Relaxed point defects in NaAgSb2 (Pna21)

Each is one defect in a periodic cell, named by the atoms that it adds and removes. Nearby atoms may have rearranged, and its site needn't be the most stable one. Unless it was free, the lattice is the bulk crystal's, which may come from another functional.

One Ag vacancy (Ag15Na16Sb32, charge -1), relaxed in r2SCAN:
63
Lattice="0 12.6035 0 -11.3612 6.3018 0 0 6.3018 12.4596" pbc="T T T"
Sb -1.676 3.618 0.136
Sb -7.313 5.832 0.18
Sb -1.666 9.885 0.164
Sb -7.367 12.128 0.177
Ag -3.984 15.022 1.242
Ag -4.054 8.744 1.268
Ag -9.732 13.282 1.255
Na -0.964 13.997 2.196
Sb -11.239 17.321 2.182
Sb -5.604 4.622 2.25
Sb -5.65 10.944 2.286
Sb -11.346 11.096 2.251
Na -7.046 7.822 2.421
Na -1.217 7.868 2.422
Na -6.861 14.164 2.424
Sb -3.969 13.065 3.247
Sb -4.042 6.785 3.277
Sb -9.713 9.027 3.313
Sb -9.69 15.215 3.297
Ag -1.605 11.846 4.253
Ag -1.674 5.611 4.359
Ag -7.36 10.193 4.385
Ag -7.324 16.457 4.352
Sb -0.095 14.148 5.322
Sb -0.066 7.791 5.383
Sb -5.747 7.956 5.381
Sb -5.663 14.255 5.382
Na -10.179 17.381 5.446
Na -4.473 11.044 5.52
Na -10.17 11.083 5.526
Na -4.501 17.359 5.549
Sb -1.662 9.928 6.38
Sb -7.338 12.179 6.395
Sb -1.68 16.259 6.412
Sb -7.399 18.456 6.378
Ag -9.737 19.685 7.444
Ag -4.046 8.744 7.475
Ag -9.702 13.334 7.487
Ag -4.025 15.079 7.496
Sb -11.281 17.404 8.422
Sb -5.629 10.964 8.489
Sb -11.29 11.097 8.471
Sb -5.71 17.249 8.493
Na -1.237 7.866 8.615
Na -1.176 14.169 8.605
Na -6.887 20.491 8.646
Na -6.872 14.168 8.679
Sb -3.976 13.078 9.475
Sb -9.715 15.263 9.513
Sb -4.036 19.336 9.488
Sb -9.682 21.604 9.538
Ag -1.612 11.89 10.534
Ag -7.302 10.17 10.621
Ag -7.349 16.434 10.627
Ag -1.657 18.155 10.551
Sb -0.126 7.812 11.513
Sb -0.044 14.096 11.575
Sb -5.679 14.204 11.617
Sb -5.707 20.524 11.622
Na -4.465 11.017 11.723
Na -10.175 17.313 11.758
Na -4.494 17.301 11.763
Na -10.121 23.865 11.789

One Sb vacancy (Ag16Na16Sb31, charge +1), relaxed in r2SCAN:
63
Lattice="0 12.6035 0 -11.3612 6.3018 0 0 6.3018 12.4596" pbc="T T T"
Sb -1.654 3.648 0.162
Sb -7.358 5.855 0.192
Sb -1.68 9.9 0.154
Sb -7.363 12.125 0.183
Ag -9.687 13.491 1.093
Ag -9.731 7.151 1.21
Ag -4.007 8.791 1.295
Ag -4.014 15.05 1.279
Sb -11.21 11.2 2.161
Sb -0.075 11.197 2.207
Sb -5.555 4.705 2.257
Sb -5.654 10.963 2.312
Na -6.828 14.126 2.441
Na -6.877 7.862 2.481
Na -1.214 14.268 2.474
Sb -9.437 15.675 2.735
Na -1.052 8.149 3.096
Sb -3.992 6.853 3.304
Sb -9.658 9.053 3.28
Sb -4.008 13.084 3.314
Ag -1.886 5.161 4.011
Ag -7.274 16.518 4.325
Ag -7.31 10.151 4.416
Ag -1.666 11.913 4.507
Sb -11.324 20.37 5.327
Na -10.299 11.373 5.382
Sb -5.722 14.295 5.399
Sb -5.714 7.973 5.46
Na -10.134 16.91 5.514
Na -4.49 17.438 5.626
Na -4.396 11.13 5.691
Sb -1.633 9.675 6.241
Sb -1.675 16.121 6.285
Sb -7.381 12.16 6.367
Sb -7.387 18.431 6.395
Ag -3.998 8.815 7.515
Ag -4.045 15.08 7.503
Ag -9.747 19.509 7.477
Ag -9.492 12.96 7.966
Sb -0.06 4.701 8.425
Na -1.142 7.709 8.441
Sb -0.047 10.97 8.351
Sb -5.748 10.977 8.521
Na -1.234 14.033 8.515
Sb -5.653 17.292 8.533
Na -6.826 14.291 8.602
Na -6.902 20.48 8.648
Sb -4.065 13.073 9.503
Sb -9.699 15.259 9.533
Sb -4.025 19.429 9.513
Sb -9.751 21.524 9.488
Ag -1.698 11.807 10.504
Ag -1.706 18.154 10.538
Ag -7.379 10.141 10.64
Ag -7.342 16.45 10.632
Sb -0.154 14.08 11.517
Sb -0.113 7.792 11.566
Na -10.173 17.463 11.596
Sb -5.726 20.552 11.648
Na -4.505 10.986 11.714
Sb -5.7 14.264 11.653
Na -10.161 23.622 11.738
Na -4.491 17.355 11.778

One Sb vacancy (Ag16Na16Sb31, charge -1), relaxed in r2SCAN:
63
Lattice="0 12.6035 0 -11.3612 6.3018 0 0 6.3018 12.4596" pbc="T T T"
Sb -1.665 3.592 0.129
Sb -7.347 12.113 0.137
Sb -7.346 5.854 0.199
Sb -1.619 9.931 0.244
Ag -9.658 13.454 1.052
Ag -9.713 7.069 1.231
Ag -4 8.811 1.263
Ag -4.009 15.044 1.273
Sb -11.252 11.161 2.105
Sb -11.185 17.391 2.241
Sb -5.567 4.696 2.281
Sb -5.669 10.958 2.283
Na -1.173 14.073 2.335
Na -6.844 14.237 2.325
Na -6.909 7.881 2.466
Sb -9.607 15.172 3.19
Sb -4.009 6.87 3.271
Sb -9.706 9.043 3.268
Sb -4.003 13.05 3.278
Na -1.25 8.435 3.504
Ag -1.909 5.18 3.963
Ag -7.332 16.469 4.315
Ag -7.342 10.155 4.396
Ag -1.578 11.804 4.364
Na -10.322 11.677 5.203
Sb -0.037 14.054 5.284
Sb -5.721 7.982 5.443
Sb -5.714 14.28 5.367
Na -4.52 17.415 5.576
Na -10.12 16.739 5.674
Na -4.31 11.329 5.819
Sb -7.38 12.165 6.339
Sb -1.666 16.158 6.262
Sb -1.706 9.825 6.391
Sb -7.401 18.444 6.358
Ag -9.766 19.532 7.425
Ag -4.058 8.826 7.53
Ag -4.025 15.057 7.465
Ag -9.496 13.024 7.888
Sb -0.036 4.742 8.388
Sb -0.022 11.038 8.41
Na -1.144 7.744 8.464
Sb -5.79 10.978 8.521
Na -1.232 14.07 8.516
Sb -5.657 17.29 8.491
Na -6.811 14.28 8.586
Na -6.913 20.463 8.644
Sb -4.055 13.049 9.479
Sb -9.686 15.28 9.506
Sb -4.013 19.41 9.494
Sb -9.75 21.541 9.46
Ag -1.682 11.842 10.537
Ag -7.383 10.144 10.64
Ag -7.312 16.439 10.607
Ag -1.654 18.154 10.571
Sb -0.047 7.788 11.54
Sb -0.145 14.111 11.519
Sb -5.687 14.246 11.63
Na -10.171 17.446 11.604
Sb -5.716 20.551 11.628
Na -10.145 23.61 11.749
Na -4.494 11.024 11.753
Na -4.448 17.347 11.759

One interstitial Sb atom (Ag16Na16Sb33, charge +1), relaxed in r2SCAN:
65
Lattice="0 12.6035 0 -11.3612 6.3018 0 0 6.3018 12.4596" pbc="T T T"
Sb -1.693 9.935 0.12
Sb -1.668 3.706 0.181
Sb -7.366 5.835 0.207
Sb -7.346 12.161 0.153
Ag -9.739 7.037 1.24
Ag -9.684 13.388 1.18
Ag -4 15.077 1.25
Ag -3.999 8.767 1.317
Sb -11.246 11.124 2.215
Sb -11.353 17.419 2.2
Sb -5.622 4.607 2.276
Na -1.2 7.821 2.29
Sb -5.632 10.986 2.255
Na -6.858 7.871 2.433
Na -1.196 14.243 2.415
Na -6.897 14.118 2.53
Sb -4.016 13.126 3.222
Sb -9.732 15.312 3.203
Sb -3.993 6.747 3.273
Sb -9.663 8.979 3.251
Ag -1.62 5.553 4.286
Ag -1.642 11.95 4.326
Ag -7.33 16.544 4.32
Ag -7.306 10.148 4.351
Sb -0.12 7.828 5.263
Sb -5.617 8.03 5.363
Sb -0.043 14.166 5.352
Na -10.176 17.464 5.399
Na -10.133 11.046 5.468
Na -4.412 11.023 5.465
Sb -5.55 14.278 5.616
Na -4.393 17.558 5.736
Sb -7.354 18.606 6.341
Sb -1.626 9.965 6.387
Sb -7.282 12.107 6.399
Sb -1.617 16.3 6.411
Sb -7.982 15.39 6.835
Ag -9.764 13.293 7.388
Ag -3.965 8.74 7.496
Ag -9.711 19.704 7.461
Ag -3.939 15.232 7.694
Sb -11.267 17.431 8.439
Sb -5.567 10.95 8.488
Sb -11.278 11.168 8.478
Sb -5.788 17.229 8.531
Na -1.178 14.184 8.605
Na -1.247 7.93 8.676
Na -6.866 20.473 8.697
Na -7.425 13.268 9.413
Sb -4.02 13.14 9.532
Sb -4.043 19.386 9.496
Sb -9.659 21.633 9.484
Sb -9.773 15.283 9.606
Ag -1.645 11.927 10.533
Ag -7.297 10.164 10.617
Ag -1.668 18.212 10.565
Ag -7.359 16.366 10.706
Sb -0.049 14.154 11.54
Sb -0.155 7.815 11.648
Sb -5.672 20.571 11.627
Na -4.484 11.036 11.737
Sb -5.678 14.265 11.713
Na -4.494 17.321 11.712
Na -10.167 17.431 11.726
Na -10.169 23.635 11.763

One interstitial Sb atom (Ag16Na16Sb33, charge +3), relaxed in r2SCAN:
65
Lattice="0 12.6035 0 -11.3612 6.3018 0 0 6.3018 12.4596" pbc="T T T"
Sb -1.656 3.707 0.142
Sb -1.655 9.941 0.118
Sb -7.36 12.138 0.121
Sb -7.323 5.789 0.257
Ag -9.704 7.024 1.248
Ag -3.982 8.746 1.248
Ag -9.688 13.375 1.156
Ag -3.989 15.081 1.215
Sb -5.667 10.96 2.224
Sb -11.263 11.134 2.189
Sb -11.309 17.405 2.194
Na -1.175 7.834 2.288
Sb -5.591 4.58 2.35
Na -6.863 7.897 2.401
Na -6.867 14.113 2.443
Na -1.166 14.233 2.371
Sb -3.936 13.014 3.076
Sb -9.677 15.292 3.202
Sb -3.988 6.787 3.256
Sb -9.688 8.999 3.253
Ag -1.623 5.601 4.273
Ag -7.328 10.124 4.334
Ag -1.615 11.914 4.285
Ag -7.29 16.394 4.437
Sb -0.054 7.826 5.278
Sb -5.638 7.994 5.347
Sb -0.099 14.175 5.327
Na -4.395 10.971 5.394
Sb -5.4 14.237 5.407
Na -10.152 17.475 5.364
Na -10.118 11.074 5.461
Na -4.372 17.6 5.733
Sb -1.603 9.961 6.345
Sb -7.222 12.161 6.355
Sb -1.633 16.342 6.385
Sb -7.35 18.545 6.37
Sb -7.707 15.174 6.994
Ag -3.978 8.77 7.45
Ag -9.79 13.36 7.4
Ag -9.703 19.754 7.39
Ag -3.995 15.217 7.624
Sb -11.307 11.203 8.448
Sb -11.231 17.419 8.393
Sb -5.569 10.976 8.466
Na -1.186 14.182 8.546
Sb -5.742 17.307 8.579
Na -6.849 20.53 8.645
Na -1.266 8.006 8.71
Sb -9.658 21.667 9.442
Sb -4.016 13.142 9.495
Sb -4.003 19.436 9.491
Na -7.662 12.968 9.598
Sb -9.751 15.29 9.58
Ag -1.63 11.93 10.478
Ag -7.289 10.116 10.638
Ag -1.653 18.255 10.579
Ag -7.323 16.337 10.681
Sb -0.03 14.167 11.488
Sb -0.109 7.818 11.647
Sb -5.688 20.551 11.612
Na -4.456 11.054 11.733
Sb -5.683 14.229 11.669
Na -4.46 17.335 11.712
Na -10.17 17.445 11.694
Na -10.137 23.614 11.774

One interstitial Sb atom (Ag16Na16Sb33, charge -1), loosely relaxed in r2SCAN:
65
Lattice="0 12.6035 0 -11.3612 6.3018 0 0 6.3018 12.4596" pbc="T T T"
Sb -7.356 5.86 0.128
Sb -1.652 9.865 0.114
Sb -7.368 12.148 0.106
Sb -1.738 3.815 0.3
Ag -4.035 8.756 1.246
Ag -9.676 13.34 1.185
Ag -9.755 7.032 1.275
Ag -4.066 15.098 1.27
Sb -5.666 4.682 2.238
Sb -5.673 10.957 2.23
Sb -11.212 11.176 2.232
Sb -11.298 17.375 2.181
Na -6.872 7.869 2.4
Na -1.205 7.87 2.381
Na -6.881 14.218 2.352
Na -1.269 14.296 2.475
Sb -9.676 9 3.244
Sb -4.044 13.089 3.22
Sb -9.694 15.276 3.242
Sb -4.017 6.8 3.277
Ag -1.68 11.85 4.212
Ag -1.611 5.588 4.32
Ag -7.348 16.487 4.323
Ag -7.328 10.151 4.366
Sb -0.055 7.824 5.333
Sb -0.035 14.132 5.279
Sb -5.736 14.252 5.349
Sb -5.725 7.962 5.388
Na -10.225 17.417 5.418
Na -4.517 11.022 5.456
Na -10.147 11.082 5.499
Na -4.478 17.306 5.451
Sb -1.741 9.904 6.24
Sb -1.639 16.238 6.346
Sb -7.358 12.152 6.378
Sb -7.371 18.428 6.356
Ag -3.997 15.026 7.403
Ag -9.734 19.713 7.431
Ag -4.022 8.767 7.456
Ag -9.628 13.53 7.469
Sb -11.257 11.216 8.421
Sb -0.227 11.325 8.36
Sb -9.205 16.22 8.442
Sb -5.518 17.303 8.416
Sb -5.632 10.96 8.471
Na -6.726 14.207 8.577
Na -6.863 20.438 8.642
Na -1.218 14.374 8.703
Na -1.033 8.184 8.803
Sb -3.958 13.064 9.445
Sb -3.944 19.407 9.445
Sb -9.648 21.663 9.429
Sb -9.36 14.1 10.508
Ag -1.687 18.074 10.482
Ag -7.296 10.141 10.595
Ag -7.244 16.498 10.553
Ag -1.653 11.966 10.677
Na -10.185 17.158 11.521
Sb -11.329 20.411 11.53
Sb -5.628 14.254 11.577
Sb -5.664 20.55 11.601
Na -4.518 11.036 11.715
Na -10.159 23.644 11.703
Sb -0.484 7.698 11.842
Na -4.451 17.399 11.76

One interstitial Sb atom (Ag16Na16Sb33, charge +2, atomic moments summing to 0.5 μB), relaxed in r2SCAN:
65
Lattice="0 12.6035 0 -11.3612 6.3018 0 0 6.3018 12.4596" pbc="T T T"
Sb -1.675 9.939 0.135
Sb -7.358 12.152 0.145
Sb -1.669 3.71 0.176
Sb -7.351 5.833 0.237
Ag -9.689 13.382 1.179
Ag -4.006 15.093 1.246
Ag -9.733 7.031 1.258
Ag -3.995 8.762 1.292
Sb -11.255 11.126 2.215
Sb -11.338 17.415 2.206
Sb -5.623 4.602 2.316
Na -1.189 7.817 2.292
Sb -5.649 10.985 2.256
Na -6.863 7.896 2.425
Na -1.193 14.242 2.41
Na -6.889 14.119 2.488
Sb -3.99 13.086 3.17
Sb -9.712 15.305 3.217
Sb -3.998 6.765 3.272
Sb -9.679 8.987 3.264
Ag -1.629 5.571 4.288
Ag -1.644 11.931 4.312
Ag -7.324 10.145 4.352
Ag -7.319 16.468 4.384
Sb -0.1 7.83 5.282
Sb -0.077 14.172 5.344
Sb -5.631 8.013 5.364
Na -4.418 11.008 5.443
Na -10.171 17.499 5.378
Na -10.139 11.053 5.47
Sb -5.518 14.267 5.522
Na -4.399 17.544 5.714
Sb -1.621 9.974 6.381
Sb -7.277 12.138 6.388
Sb -1.635 16.311 6.404
Sb -7.346 18.576 6.375
Sb -7.943 15.31 6.916
Ag -9.799 13.292 7.4
Ag -9.698 19.742 7.428
Ag -3.975 8.769 7.478
Ag -3.968 15.216 7.658
Sb -11.238 17.42 8.425
Sb -5.574 10.972 8.487
Sb -11.307 11.171 8.473
Na -1.18 14.171 8.578
Sb -5.723 17.289 8.565
Na -1.246 7.94 8.68
Na -6.858 20.522 8.676
Na -7.535 13.134 9.506
Sb -4.018 13.144 9.52
Sb -4.027 19.433 9.516
Sb -9.663 21.652 9.477
Sb -9.773 15.273 9.616
Ag -1.636 11.926 10.513
Ag -7.298 10.161 10.636
Ag -1.674 18.232 10.583
Ag -7.333 16.366 10.672
Sb -0.043 14.16 11.524
Sb -5.697 20.575 11.637
Sb -0.154 7.814 11.666
Na -4.476 11.056 11.743
Sb -5.683 14.258 11.691
Na -4.485 17.342 11.74
Na -10.17 17.431 11.724
Na -10.161 23.641 11.768

Na in place of one Sb atom (Ag16Na17Sb31, charge +2), relaxed in r2SCAN:
64
Lattice="0 12.6035 0 -11.3612 6.3018 0 0 6.3018 12.4596" pbc="T T T"
Sb -1.714 9.94 0.12
Sb -1.674 3.695 0.173
Sb -7.394 5.883 0.174
Sb -7.389 12.167 0.167
Ag -9.729 13.462 1.125
Ag -9.749 7.167 1.24
Ag -4.05 8.8 1.254
Ag -4.032 15.103 1.277
Sb -5.623 4.734 2.243
Sb -11.25 11.223 2.211
Sb -0.061 11.175 2.192
Sb -5.652 11.001 2.259
Na -6.857 14.189 2.409
Na -1.229 14.24 2.416
Na -6.928 7.905 2.453
Na -1.21 8.079 2.645
Sb -9.541 15.56 2.882
Sb -4.062 6.882 3.293
Sb -9.705 9.09 3.297
Sb -4.023 13.117 3.287
Ag -1.907 5.263 4.041
Ag -7.288 10.225 4.331
Ag -7.326 16.539 4.334
Ag -1.713 11.863 4.422
Sb -0.074 14.088 5.31
Na -10.711 13.471 5.353
Sb -5.694 14.368 5.369
Na -10.213 17.231 5.425
Sb -5.763 8.028 5.453
Na -4.5 17.514 5.643
Na -4.382 11.164 5.684
Sb -1.61 9.626 6.209
Sb -7.399 12.258 6.288
Sb -1.679 16.218 6.299
Sb -7.424 18.482 6.392
Na -9.31 9.775 6.464
Ag -4.005 8.823 7.479
Ag -4.03 15.129 7.492
Ag -9.811 19.514 7.506
Ag -9.451 12.918 8.028
Sb -0.066 10.96 8.339
Sb -0.092 4.759 8.459
Sb -5.791 11.018 8.471
Na -1.278 14.075 8.522
Sb -5.682 17.328 8.519
Na -1.221 7.842 8.61
Na -6.829 14.359 8.553
Na -6.935 20.442 8.721
Sb -4.102 13.1 9.48
Sb -9.705 15.265 9.539
Sb -4.061 19.463 9.508
Sb -9.797 21.53 9.555
Ag -1.726 11.811 10.476
Ag -7.395 10.174 10.621
Ag -7.377 16.495 10.613
Ag -1.743 18.22 10.564
Sb -0.215 14.07 11.543
Sb -0.123 7.829 11.601
Sb -5.744 14.29 11.623
Na -10.193 17.442 11.639
Na -4.527 11.011 11.693
Na -4.536 17.359 11.732
Sb -5.742 20.592 11.651
Na -10.181 23.673 11.737

Na in place of one Sb atom (Ag16Na17Sb31, charge +1, atomic moments summing to 0.5 μB), relaxed in r2SCAN:
64
Lattice="0 12.6035 0 -11.3612 6.3018 0 0 6.3018 12.4596" pbc="T T T"
Sb -1.706 9.964 0.147
Sb -1.678 3.673 0.172
Sb -7.388 5.882 0.185
Sb -7.39 12.171 0.156
Ag -9.728 13.465 1.093
Ag -9.742 7.144 1.245
Ag -4.048 8.814 1.242
Ag -4.035 15.1 1.28
Sb -11.253 11.215 2.198
Sb -11.348 17.482 2.19
Sb -5.606 4.74 2.264
Sb -5.658 11.01 2.251
Na -6.927 7.909 2.449
Na -6.863 14.222 2.386
Na -1.226 14.206 2.397
Na -1.209 8.128 2.674
Sb -9.58 15.453 2.99
Sb -4.049 6.898 3.283
Sb -9.718 9.078 3.294
Sb -4.024 13.112 3.286
Ag -1.902 5.268 4.032
Ag -7.29 10.219 4.33
Ag -7.327 16.543 4.337
Ag -1.69 11.824 4.381
Na -10.73 13.48 5.34
Sb -0.101 14.075 5.304
Sb -5.706 14.36 5.364
Na -10.217 17.212 5.438
Sb -5.753 8.029 5.453
Na -4.51 17.513 5.63
Na -4.365 11.186 5.696
Sb -1.621 9.641 6.231
Sb -7.401 12.255 6.285
Sb -1.686 16.216 6.295
Na -9.33 9.778 6.449
Sb -7.428 18.493 6.387
Ag -4.012 8.825 7.49
Ag -4.036 15.117 7.486
Ag -9.812 19.518 7.497
Ag -9.46 12.923 8.011
Sb -0.053 10.971 8.351
Sb -0.099 4.765 8.457
Sb -5.797 11.017 8.469
Na -1.277 14.064 8.512
Sb -5.689 17.332 8.511
Na -1.212 7.846 8.607
Na -6.827 14.342 8.565
Na -6.937 20.445 8.721
Sb -4.099 13.088 9.481
Sb -9.704 15.27 9.533
Sb -4.056 19.463 9.508
Sb -9.802 21.539 9.55
Ag -1.722 11.81 10.482
Ag -7.396 10.184 10.616
Ag -7.37 16.488 10.613
Ag -1.731 18.234 10.585
Sb -0.231 14.087 11.542
Sb -0.097 7.837 11.59
Sb -5.744 14.284 11.622
Na -10.201 17.443 11.635
Sb -5.743 20.598 11.649
Na -4.529 11.035 11.722
Na -4.533 17.358 11.723
Na -10.178 23.676 11.744

Ag in place of one Sb atom (Ag17Na16Sb31, charge +2), relaxed in r2SCAN:
64
Lattice="0 12.6035 0 -11.3612 6.3018 0 0 6.3018 12.4596" pbc="T T T"
Sb -1.658 9.938 0.134
Sb -7.352 12.163 0.146
Sb -1.645 3.722 0.185
Sb -7.361 5.857 0.222
Ag -9.795 6.911 1.087
Ag -9.696 13.423 1.156
Ag -4.037 8.763 1.273
Ag -4.017 15.103 1.313
Sb -11.243 11.174 2.145
Sb -5.629 10.964 2.236
Sb -11.345 17.401 2.236
Sb -5.649 4.658 2.296
Na -1.2 7.801 2.319
Na -6.872 14.175 2.434
Na -1.25 14.186 2.402
Na -7.059 7.907 2.524
Sb -9.68 15.299 3.234
Sb -4.024 6.785 3.272
Ag -10.017 9.01 3.267
Sb -4.026 13.083 3.292
Ag -1.63 5.572 4.279
Ag -1.647 11.894 4.372
Ag -7.335 16.458 4.395
Ag -7.064 10.227 4.507
Sb -0.037 7.785 5.306
Sb -11.309 20.353 5.331
Sb -5.697 7.923 5.406
Sb -5.729 14.261 5.417
Na -10.112 10.962 5.461
Na -10.145 17.296 5.522
Na -4.453 17.314 5.519
Na -4.383 11.224 5.711
Sb -1.655 16.174 6.331
Sb -1.67 9.881 6.363
Sb -7.351 18.411 6.428
Sb -7.388 12.164 6.452
Ag -4.044 8.785 7.506
Ag -9.75 13.322 7.457
Ag -4.024 15.06 7.483
Ag -9.699 19.598 7.484
Sb -11.342 11.062 8.409
Sb -11.354 17.359 8.442
Na -1.201 7.785 8.545
Na -1.203 14.084 8.519
Sb -5.63 17.243 8.507
Sb -5.67 10.958 8.56
Na -6.873 14.205 8.665
Na -6.878 20.463 8.676
Sb -4.03 13.081 9.521
Sb -9.695 15.256 9.505
Sb -4.014 19.395 9.495
Sb -9.691 21.572 9.467
Ag -1.688 11.867 10.528
Ag -1.65 18.19 10.549
Ag -7.335 16.461 10.615
Ag -7.344 10.124 10.667
Sb -0.119 7.852 11.537
Sb -0.088 14.109 11.522
Na -10.177 23.638 11.648
Sb -5.711 14.256 11.652
Na -4.484 17.308 11.714
Na -10.139 17.391 11.662
Sb -5.648 20.556 11.65
Na -4.49 11.057 11.79

Ag in place of one Sb atom (Ag17Na16Sb31, charge -2), relaxed in r2SCAN:
64
Lattice="0 12.6035 0 -11.3612 6.3018 0 0 6.3018 12.4596" pbc="T T T"
Sb -1.678 9.894 0.135
Sb -1.665 3.694 0.16
Sb -7.362 5.83 0.152
Sb -7.379 12.15 0.174
Ag -9.731 6.964 1.204
Ag -9.761 13.354 1.201
Ag -4.036 8.732 1.268
Ag -4.031 15.085 1.275
Sb -5.642 10.946 2.248
Sb -11.264 11.135 2.199
Sb -11.322 17.489 2.249
Sb -5.67 4.658 2.28
Na -1.182 7.76 2.269
Na -6.907 14.171 2.44
Na -1.173 14.349 2.513
Na -7.104 7.746 2.602
Ag -9.822 8.937 3.205
Sb -9.705 15.334 3.218
Sb -4.009 6.765 3.274
Sb -4.012 13.08 3.261
Ag -1.633 5.572 4.297
Ag -1.593 11.976 4.419
Ag -7.359 16.481 4.372
Ag -7.113 10.149 4.477
Sb -0.053 7.81 5.269
Sb -5.642 7.943 5.434
Na -10.177 10.944 5.376
Sb -5.728 14.266 5.398
Sb -11.256 20.48 5.35
Na -10.177 17.423 5.451
Na -4.398 11.161 5.643
Na -4.471 17.37 5.571
Sb -1.641 9.904 6.385
Sb -7.396 12.144 6.387
Sb -1.701 16.203 6.388
Sb -7.379 18.462 6.377
Ag -9.76 13.293 7.415
Ag -4.011 8.786 7.545
Ag -4.06 15.079 7.505
Ag -9.677 19.659 7.48
Sb -11.357 11.108 8.411
Na -1.177 14.034 8.45
Sb -11.234 17.354 8.443
Sb -5.655 10.965 8.524
Sb -5.681 17.276 8.509
Na -1.207 7.84 8.603
Na -6.885 14.179 8.649
Na -6.878 20.474 8.665
Sb -4.009 13.088 9.507
Sb -9.707 15.194 9.539
Sb -4.016 19.387 9.538
Sb -9.697 21.619 9.456
Ag -1.625 11.842 10.497
Ag -7.343 10.162 10.605
Ag -7.359 16.46 10.61
Ag -1.659 18.164 10.55
Sb -0.054 14.108 11.472
Sb -0.135 7.785 11.587
Sb -5.712 14.237 11.644
Sb -5.713 20.553 11.646
Na -4.489 17.289 11.739
Na -10.203 23.619 11.734
Na -4.491 11.035 11.751
Na -10.164 17.314 11.751

Ag in place of one Sb atom (Ag17Na16Sb31, charge +1, atomic moments summing to 0.5 μB), relaxed in r2SCAN:
64
Lattice="0 12.6035 0 -11.3612 6.3018 0 0 6.3018 12.4596" pbc="T T T"
Sb -1.661 9.928 0.134
Sb -7.356 12.165 0.146
Sb -1.652 3.711 0.182
Sb -7.362 5.869 0.217
Ag -9.799 6.913 1.09
Ag -9.701 13.406 1.167
Ag -4.036 8.756 1.273
Ag -4.021 15.094 1.294
Sb -11.222 11.159 2.145
Sb -5.636 10.965 2.234
Sb -11.338 17.399 2.235
Sb -5.649 4.668 2.294
Na -1.191 7.79 2.314
Na -6.875 14.184 2.424
Na -1.253 14.183 2.4
Na -7.063 7.906 2.531
Sb -9.686 15.291 3.241
Sb -4.015 6.785 3.28
Ag -10.038 8.974 3.266
Sb -4.033 13.082 3.288
Ag -1.612 5.556 4.266
Ag -1.643 11.89 4.367
Ag -7.336 16.46 4.389
Ag -7.05 10.225 4.505
Sb -0.046 7.782 5.303
Sb -11.321 20.337 5.348
Sb -5.702 7.931 5.409
Na -10.114 10.948 5.441
Sb -5.729 14.264 5.413
Na -10.143 17.302 5.523
Na -4.451 17.333 5.534
Na -4.369 11.246 5.734
Sb -1.653 16.165 6.332
Sb -1.666 9.878 6.364
Sb -7.389 12.168 6.443
Sb -7.349 18.425 6.418
Ag -9.752 13.312 7.449
Ag -4.044 8.788 7.514
Ag -4.023 15.06 7.483
Ag -9.694 19.593 7.496
Sb -11.324 11.061 8.403
Sb -11.329 17.359 8.446
Na -1.195 14.086 8.526
Sb -5.634 17.254 8.505
Na -1.2 7.79 8.552
Sb -5.68 10.973 8.558
Na -6.877 14.21 8.664
Na -6.877 20.472 8.673
Sb -4.031 13.09 9.527
Sb -9.702 15.256 9.498
Sb -4.013 19.39 9.506
Sb -9.693 21.573 9.47
Ag -1.677 11.866 10.531
Ag -1.639 18.181 10.539
Ag -7.341 16.469 10.604
Ag -7.345 10.129 10.661
Sb -0.128 7.851 11.534
Sb -0.08 14.114 11.521
Sb -5.671 20.564 11.643
Sb -5.716 14.27 11.651
Na -4.485 17.324 11.729
Na -10.146 17.386 11.669
Na -10.179 23.638 11.657
Na -4.492 11.06 11.791

Ag in place of one Sb atom (Ag17Na16Sb31, charge -1, atomic moments summing to 0.4 μB), relaxed in r2SCAN:
64
Lattice="0 12.6035 0 -11.3612 6.3018 0 0 6.3018 12.4596" pbc="T T T"
Sb -1.671 9.915 0.132
Sb -1.654 3.702 0.173
Sb -7.359 5.847 0.17
Sb -7.379 12.166 0.163
Ag -9.759 6.944 1.163
Ag -9.747 13.362 1.2
Ag -4.034 8.748 1.27
Ag -4.02 15.078 1.27
Sb -5.65 10.951 2.239
Sb -11.238 11.136 2.183
Sb -11.341 17.445 2.231
Sb -5.655 4.661 2.28
Na -1.18 7.762 2.276
Na -6.904 14.178 2.434
Na -1.213 14.327 2.507
Na -7.121 7.765 2.611
Ag -9.9 8.936 3.237
Sb -9.706 15.321 3.233
Sb -4.01 6.771 3.27
Sb -4.026 13.08 3.273
Ag -1.624 5.557 4.275
Ag -1.61 11.954 4.391
Ag -7.349 16.476 4.376
Ag -7.099 10.173 4.484
Sb -0.062 7.802 5.284
Sb -5.659 7.937 5.424
Na -10.163 10.948 5.39
Sb -5.727 14.258 5.401
Sb -11.282 20.422 5.369
Na -10.168 17.392 5.474
Na -4.459 17.35 5.547
Na -4.391 11.186 5.67
Sb -1.646 9.909 6.376
Sb -7.395 12.154 6.411
Sb -1.68 16.187 6.364
Sb -7.358 18.454 6.401
Ag -9.761 13.299 7.423
Ag -4.013 8.788 7.529
Ag -4.041 15.071 7.491
Ag -9.678 19.627 7.502
Sb -11.34 11.087 8.4
Sb -11.257 17.347 8.447
Sb -5.663 10.974 8.528
Na -1.18 14.044 8.472
Sb -5.66 17.265 8.505
Na -1.2 7.831 8.586
Na -6.885 14.192 8.655
Na -6.875 20.486 8.662
Sb -4.018 13.091 9.517
Sb -9.708 15.207 9.529
Sb -4.015 19.382 9.517
Sb -9.698 21.605 9.464
Ag -1.638 11.856 10.512
Ag -1.645 18.174 10.537
Ag -7.34 10.152 10.621
Ag -7.352 16.465 10.608
Sb -0.057 14.12 11.494
Sb -0.132 7.801 11.574
Sb -5.711 14.253 11.647
Sb -5.703 20.558 11.638
Na -10.16 17.341 11.723
Na -4.49 17.326 11.743
Na -10.181 23.624 11.709
Na -4.487 11.042 11.765
